Relaxed surfaces of Ba4Ti3O10 (I4/mmm)

Miller indices refer to the conventional cell with roughly a = 4.0 Å, c = 29.2 Å. A slab's termination, or an adsorbate's site, needn't be the most stable one. Unless it was free, the lattice is the bulk crystal's, which may come from another functional.

A (001) slab (4 Ba, 10 O and 3 Ti atoms), relaxed in r2SCAN with the first 7 atoms held:
17
Lattice="4.0022 0 0 0 4.0022 0 0 0 27.7221" pbc="T T F"
O 0 0 11.87
Ba 2.001 2.001 11.882
Ti 0 0 13.861
O 2.001 0 13.861
O 0 2.001 13.861
Ba 2.001 2.001 15.84
O 0 0 15.853
O 0 0 7.916
Ba 2.001 2.001 7.963
Ti 0 0 9.813
O 2.001 0 9.83
O 0 2.001 9.83
Ti 0 0 17.909
O 2.001 0 17.892
O 0 2.001 17.892
O 0 0 19.806
Ba 2.001 2.001 19.759
